Relaxed structures: amorphous Si44Ca40Al16 oxide

A learned potential made each cell by melting and quenching, and DFT then relaxed it at 0 K.

A cell of the glass, with its volume free (Al6Ca16O61Si18), relaxed in r2SCAN+rVV10:
101
Lattice="10.9682 0 0 0 10.9682 0 0 0 10.9682" pbc="T T T"
O 3.375 0.556 0.082
Si 1.136 4.731 0.182
Ca 8.568 4.594 0.46
O 6.187 10.927 0.617
Ca 10.904 9.37 0.697
Ca 7.943 1.276 0.83
Si 5.627 4.037 1.394
O 5.894 7.811 1.515
Ca 1.684 1.221 1.638
O 7.065 3.324 1.666
O 4.442 2.98 1.847
O 1.274 4.85 1.77
O 3.475 6.985 2.227
O 1.017 7.944 2.171
O 9.192 5.384 2.276
O 5.585 5.32 2.431
O 0.032 10.927 2.5
Si 5.104 6.863 2.551
O 8.257 0.372 2.804
O 9.252 8.948 2.759
O 3.097 9.539 2.759
Si 2.404 8.055 2.898
O 0.731 2.659 3.159
Si 9.587 10.487 3.166
Si 1.29 4.164 3.272
Ca 10.29 6.875 3.322
O 3.175 1.047 3.44
Al 3.951 2.67 3.54
Ca 7.024 8.873 3.462
Ca 7.919 4.462 3.699
Si 3.849 10.552 3.807
O 2.857 3.991 3.865
O 5.419 10.496 3.854
O 5.266 7.389 4.067
O 0.742 5.306 4.251
O 7.686 6.778 4.462
Ca 0.844 0.827 4.608
O 2.293 7.807 4.553
Ca 7.109 0.779 4.755
O 9.791 10.782 4.784
O 4.961 2.358 4.954
O 5.912 4.761 5.034
O 7.537 2.815 5.336
O 3.13 10.215 5.293
Al 5.972 6.452 5.431
Ca 2.512 5.484 5.59
Si 6.064 3.328 5.735
O 9.434 5.389 5.8
Si 2.193 8.931 5.771
O 7.665 9.768 5.837
Si 8.503 6.762 5.873
O 9.606 7.916 5.89
O 0.75 9.515 6.078
Al 9.49 9.642 6.103
O 1.64 1.868 6.264
O 4.479 6.374 6.454
O 7.209 6.6 6.859
O 5.135 8.873 6.88
Ca 3.701 1.089 7.037
O 0.778 4.29 6.95
O 5.983 0.659 7.129
Si 10.235 4.915 7.14
O 2.688 8.099 7.133
Al 6.461 9.929 7.108
O 5.787 3.322 7.345
Si 1.396 2.831 7.5
Si 4.309 7.639 7.464
O 9.29 3.873 7.846
O 9.753 10.081 7.831
O 10.416 6.239 8.078
O 2.819 3.039 8.187
Al 6.45 1.955 8.358
Ca 0.759 9.074 8.404
O 8.22 1.095 8.512
O 2.452 10.778 8.487
O 0.27 2.203 8.56
O 7.275 9.611 8.638
Ca 6.477 5.292 8.771
O 4.685 7.132 8.938
Si 8.619 10.496 8.922
Al 8.893 2.676 8.968
O 7.311 3.187 9.466
O 5.213 1.531 9.586
Si 9.941 6.513 9.637
O 8.35 6.306 9.888
O 4.566 9.846 9.865
Si 2.922 10.289 9.923
O 10.519 7.938 10.002
Si 0.252 1.949 10.173
Ca 3.654 3.31 10.183
O 2.401 5.312 10.391
O 9.696 2.443 10.547
O 10.681 5.266 10.53
O 2.096 9.034 10.472
O 8.88 10.346 10.504
Si 4.998 0.301 10.616
O 0.639 0.51 10.691
Ca 6.92 8.778 10.72
Ca 3.48 7.183 10.786
O 1.26 3.044 10.911
O 5.368 4.63 10.881

A cell of the glass, with its volume free (Al6Ca16O59Si17), relaxed in r2SCAN+rVV10:
98
Lattice="10.8714 0 0 0 10.8714 0 0 0 10.8714" pbc="T T T"
Ca 10.733 3.43 0.122
O 9.562 1.428 0.295
O 10.695 7.368 0.314
O 2.61 1.859 0.437
Si 5.798 0.122 0.518
O 7.473 10.763 0.491
O 4.138 6.048 0.785
Ca 7.547 2.909 0.853
Ca 4.095 3.658 0.897
Ca 0.977 0.127 1.147
Ca 4.171 8.675 1.112
Ca 1.679 6.374 1.199
Si 8.856 0.349 1.281
O 8.889 4.656 1.415
Ca 6.609 6.033 1.555
O 9.834 10.072 1.724
O 5.018 0.011 1.894
O 2.346 9.5 2.218
O 6.187 3.809 2.409
Ca 9.879 7.921 2.39
O 8.246 1.262 2.544
O 10.526 3.154 2.619
O 5.48 7.914 2.664
Si 9.736 4.625 2.789
O 10.822 5.798 2.95
O 7.907 7.35 3.018
O 1.352 1.158 3.104
O 2.36 7.079 3.327
O 7.17 9.938 3.338
Ca 3.518 0.483 3.478
O 4.027 3.047 3.465
Si 6.746 8.35 3.523
Si 2.016 8.619 3.538
Si 7.445 0.569 3.79
Si 0.565 2.375 3.753
Si 5.669 3.172 3.769
O 6.121 1.543 4.035
O 0.434 8.768 3.977
O 1.613 3.572 4.177
O 8.84 4.506 4.16
O 2.906 9.292 4.79
Si 3.084 3.251 4.857
Ca 1.419 5.791 4.995
O 10.653 2.063 5.122
O 8.217 0.647 5.209
O 5.915 3.84 5.186
O 6.587 8.314 5.168
O 3.199 1.79 5.522
O 3.278 4.585 5.689
Si 8.697 4.897 5.713
Al 10.813 8.867 5.67
O 7.666 6.122 5.943
O 9.201 8.29 5.877
Al 9.775 0.872 6.015
Si 7.728 7.75 6.176
O 10.173 5.391 6.322
Si 2.84 8.528 6.294
O 0.054 10.465 6.319
Ca 6.598 2.014 6.39
O 1.296 7.89 6.351
O 8.303 3.609 6.606
O 4.026 7.521 6.614
Ca 5.006 5.463 6.693
Ca 1.914 0.863 7.077
O 2.851 9.692 7.418
O 9.384 1.391 7.652
O 7.186 8.073 7.694
O 1.411 5.372 7.834
Si 10.697 5.456 7.901
O 6.346 0.423 8.048
Al 9.037 3.019 8.086
Ca 5.012 9.298 8.223
O 5.529 3.088 8.298
O 6.835 5.363 8.352
O 10.149 6.782 8.629
O 10.185 4.144 8.726
O 1.845 2.686 8.842
O 3.688 0.99 8.86
Al 5.331 1.458 9.009
Al 6.959 6.957 9.046
Ca 1.258 8.869 8.967
Al 2.195 4.423 9.089
O 3.796 5.197 9.078
Ca 8.41 10.786 9.078
Si 6.525 4.029 9.203
O 7.853 3.049 9.368
O 9.815 9.148 9.455
O 5.346 7.285 9.616
O 1.384 0.167 9.686
Si 2.409 1.426 9.776
Si 9.659 7.634 9.984
Si 3.99 6.481 10.08
O 2.8 7.609 10.134
O 8.119 7.178 10.326
O 5.238 9.909 10.359
O 6.108 4.397 10.702
O 5.689 1.649 10.751
O 1.706 4.603 10.768

A cell of the glass, with its volume free (Al6Ca15O58Si17), relaxed in r2SCAN+rVV10:
96
Lattice="11.0217 0 0 0 11.0217 0 0 0 11.0217" pbc="T T T"
O 8.056 4.325 0.014
O 4.744 0.336 0.122
O 1.094 10.512 0.132
O 5.825 8.869 0.228
O 8.437 7.768 0.342
O 2.656 1.865 0.363
Si 8.542 2.864 0.44
Ca 9.915 9.694 0.41
O 7.493 1.67 0.467
Si 1.728 9.076 0.54
Si 4.204 1.816 0.612
O 5.117 6.236 0.784
Ca 0.652 1.621 1.011
O 0.546 8.063 0.984
Si 7.251 8.56 1.046
Ca 6.086 4.207 1.102
Al 4.718 9.922 1.154
O 7.785 10.07 1.218
O 3.125 9.234 1.379
O 0.447 3.774 1.99
O 4.777 2.197 2.099
O 8.942 2.962 2.079
O 10.236 0.142 2.226
Si 5.437 6.699 2.309
O 9.526 5.624 2.388
O 6.73 7.757 2.392
Ca 8.029 0.689 2.606
Si 9.977 4.102 2.676
O 5.186 10.417 2.735
O 6.025 5.356 3.079
Ca 0.071 7.513 3.117
O 4.204 7.214 3.188
Al 4.939 0.98 3.386
O 1.128 9.558 3.427
O 1.162 1.209 3.491
Si 0.217 10.865 3.459
Al 1.095 3.912 3.663
O 1.579 5.581 3.864
Ca 3.352 9.169 3.937
Ca 8.068 6.578 4.05
O 9.26 8.574 4.001
Ca 3.953 5.15 4.146
O 2.586 3.167 4.221
O 10.416 3.784 4.214
O 6.375 1.431 4.29
O 3.566 0.676 4.401
Si 2.282 1.604 4.655
O 10.374 10.892 4.865
O 7.845 10.485 4.954
Si 9.266 9.667 5.16
O 10.668 6.676 5.294
Si 1.169 6.184 5.369
O 2.23 7.435 5.387
Si 6.907 0.618 5.594
O 1.679 1.566 6.119
O 4.458 5.841 6.165
O 7.634 6.559 6.202
O 4.445 8.779 6.185
O 5.702 0.037 6.484
O 7.851 1.558 6.521
O 1.314 5.095 6.539
Al 3.555 7.304 6.51
O 9.64 9.376 6.702
O 6.806 4.009 6.843
Ca 0.102 0.352 7.152
Si 5.363 9.634 7.222
Al 5.593 5.181 7.307
Ca 10.083 5.83 7.315
O 6.843 8.909 7.361
Si 7.286 7.348 7.543
Si 7.483 2.758 7.559
Ca 2.15 3.29 7.586
O 1.609 9.893 7.993
O 2.8 7.36 8.074
O 8.889 3.098 8.266
O 6.049 6.581 8.312
O 4.586 4.238 8.401
Al 9.608 8.809 8.371
O 3.699 1.835 8.517
O 0.38 2.197 8.523
O 8.634 7.328 8.463
Si 1.656 8.405 8.61
O 6.399 2.158 8.658
O 0.113 7.857 8.665
O 4.8 9.795 8.712
Si 4.883 2.771 8.997
Si 10.277 3.144 9.154
O 10.635 4.702 9.277
O 9.141 10.136 9.371
Ca 2.899 0.034 9.485
Ca 4.54 7.453 9.9
Ca 6.984 10.943 10.021
O 2.362 8.514 10.127
O 4.932 2.923 10.644
O 9.928 2.479 10.653
Ca 9.666 6.03 10.947

A cell of the glass, with its volume free (Al6Ca15O58Si17), relaxed in r2SCAN+rVV10:
96
Lattice="10.9201 0 0 0 10.9201 0 0 0 10.9201" pbc="T T T"
O 0.999 0.209 0.076
O 10.343 4.8 0.169
O 7.281 10.421 0.244
Si 8.828 4.336 0.26
O 3.282 1.339 0.366
Al 0.324 9.6 0.602
O 2.642 6.407 0.815
Si 8.135 9.242 0.856
Si 3.457 5.075 1.183
O 9.65 9.67 1.18
O 5.594 2.517 1.276
Ca 0.478 6.438 1.33
O 10.4 1.991 1.623
Si 8.841 2.334 1.589
O 1.52 8.872 1.662
O 4.131 9.355 1.802
Ca 5.801 0.378 1.883
O 8.461 4.002 1.869
Ca 1.643 1.685 2.103
O 2.4 4.114 2.061
O 4.758 5.426 2.077
O 7.454 8.685 2.267
O 7.873 1.499 2.532
Si 2.739 9.309 2.638
Ca 6.334 4.025 2.829
Ca 5.116 7.346 3.08
O 9.728 7.386 3.121
Si 8.134 7.683 3.384
O 2.198 10.666 3.376
O 7.216 6.396 3.538
Al 1.795 4.476 3.685
O 0.764 5.895 3.683
O 3.006 8.126 3.745
O 4.382 0.934 4.018
O 0.927 2.976 3.956
Ca 8.694 1.051 4.54
Si 10.618 6.885 4.457
O 8.081 8.563 4.766
O 6.687 10.855 4.774
Al 3.022 0.232 4.892
O 2.966 4.588 4.943
O 10.786 0.834 5.132
O 6.557 2.723 5.148
O 5.048 6.332 5.098
O 0.506 8.169 5.104
Al 5.574 1.247 5.193
Si 0.842 2.085 5.294
Al 2.244 8.248 5.299
O 9.671 6.22 5.556
O 2.3 1.579 5.74
Si 7.285 9.655 5.729
Si 3.876 5.572 5.833
O 2.824 9.75 5.981
Ca 7.09 6.65 6.129
O 8.878 2.727 6.186
O 2.746 6.84 6.33
Si 7.326 3.157 6.549
O 6.158 8.822 6.469
O 8.461 10.401 6.532
O 0.415 3.036 6.584
O 4.755 1.218 6.766
Ca 10.716 10.153 6.751
O 7.122 4.622 7.067
O 4.261 4.822 7.187
Si 9.971 2.536 7.428
Ca 10.539 5.372 7.415
Ca 2.777 3.112 7.569
O 7.009 2.052 7.734
Ca 4.407 9.396 7.788
Si 2.288 6.657 7.986
O 0.875 7.598 7.969
O 10.079 1.109 8.115
Si 5.571 1.372 8.181
O 1.74 5.178 8.183
O 9.775 3.66 8.532
O 6.828 6.928 8.64
O 9.94 9.383 8.727
O 3.476 7.358 8.783
O 5.877 10.857 8.764
Ca 5.59 4.989 8.915
Ca 8.162 10.852 8.89
O 9.529 6.778 8.98
O 1.884 1.817 9.14
O 4.859 2.47 9.149
Si 10.636 8.015 9.076
O 2.993 10.215 9.466
Si 8.011 6.785 9.676
Si 2.357 0.615 10.101
Ca 10.865 2.453 10.172
O 7.757 5.305 10.421
O 0.458 8.107 10.51
O 3.916 4.279 10.745
O 8.597 2.682 10.848
O 8.155 7.888 10.841
Ca 3.127 8.339 10.775
Al 4.472 2.611 10.908

A cell of the glass, with its volume free (Al8Ca16O62Si17), relaxed in r2SCAN+rVV10:
103
Lattice="11.2694 0 0 0 11.2694 0 0 0 11.2694" pbc="T T T"
O 1.637 0.333 0.022
O 11.099 4.573 0.096
Al 0.845 1.863 0.175
O 4.208 9.663 0.163
Al 3.27 11.145 0.425
O 6.801 8.787 0.522
O 8.677 3.831 0.556
Ca 2.954 7.408 0.571
Si 7.311 3.046 0.875
Ca 3.943 3.242 1.029
O 1.163 8.744 1.197
O 6.099 3.985 1.352
O 2.541 4.941 1.393
Ca 6.46 6.259 1.683
O 8.011 10.827 1.685
O 0.627 2.256 1.874
O 9.111 8.505 1.891
Si 7.645 9.201 1.888
Ca 10.222 4.69 2.141
O 7.612 2.147 2.243
O 3.142 11.211 2.189
O 5.684 0.293 2.413
Ca 0.648 10.955 2.395
Si 7.229 0.625 2.647
Si 1.076 8.03 2.619
O 8.575 6.078 2.674
O 11.071 6.935 2.767
O 2.532 7.379 2.961
Si 4.25 0.68 3.137
O 4.205 2.314 3.107
Si 9.458 7.374 3.061
O 6.79 8.763 3.144
Si 0.689 2.493 3.514
Ca 2.868 5.294 3.535
O 5.171 5.809 3.673
O 10.435 3.126 3.78
O 0.952 9.174 3.759
O 10.055 10.981 3.865
Ca 6.096 3.395 4.042
O 1.688 3.601 4.119
O 7.573 0.615 4.227
O 1.124 1.092 4.154
Ca 3.127 9.356 4.437
O 4.072 0.095 4.609
O 9.352 7.928 4.557
Si 9.046 0.331 4.902
O 8.023 3.954 5.231
Si 5.156 6.493 5.156
Al 9.611 3.246 5.307
Ca 2.882 1.972 5.357
Ca 7.288 8.555 5.355
Ca 10.907 9.349 5.423
O 4.681 8.016 5.484
O 9.516 1.563 5.844
O 6.645 6.377 5.786
O 5.047 2.631 5.947
O 4.139 5.469 5.964
O 8.725 10.379 5.973
Al 7.46 5.018 6.515
O 1.921 9.835 6.458
O 10.604 3.94 6.595
O 1.758 1.296 7.272
O 8.772 5.718 7.401
Si 5.296 3.069 7.46
O 6.476 4.122 7.621
Si 3.738 5.455 7.557
O 2.382 6.321 7.585
Si 8.731 10.051 7.594
Si 1.912 10.967 7.624
O 10.169 9.123 7.667
Si 10.058 4.838 7.83
Ca 3.774 8.67 7.785
O 7.597 8.951 7.769
Ca 10.59 1.654 7.959
O 3.817 3.862 7.961
O 8.898 0.137 8.422
O 10.962 5.975 8.521
O 4.78 6.301 8.477
O 3.228 10.761 8.544
O 5.321 1.893 8.595
O 0.513 10.877 8.566
O 9.701 3.687 8.932
Al 1.235 6.653 8.867
Ca 8.792 7.409 9.036
O 1.101 8.383 9.006
Si 11.143 9.432 9.022
Ca 3.023 1.838 9.129
O 5.406 8.386 9.57
O 7.155 6.346 9.938
Si 5.625 6.726 9.852
Al 5.78 1.159 10.117
O 10.043 9.4 10.178
O 6.387 10.793 10.199
O 1.994 6.059 10.274
Al 9.931 3.513 10.639
Ca 8.844 0.02 10.65
O 10.511 1.825 10.662
O 1.967 3.05 10.715
Si 5.679 9.459 10.772
O 7.077 1.997 10.933
O 4.277 1.226 11.04
Al 1.558 4.706 11.251
O 4.89 6.438 11.253
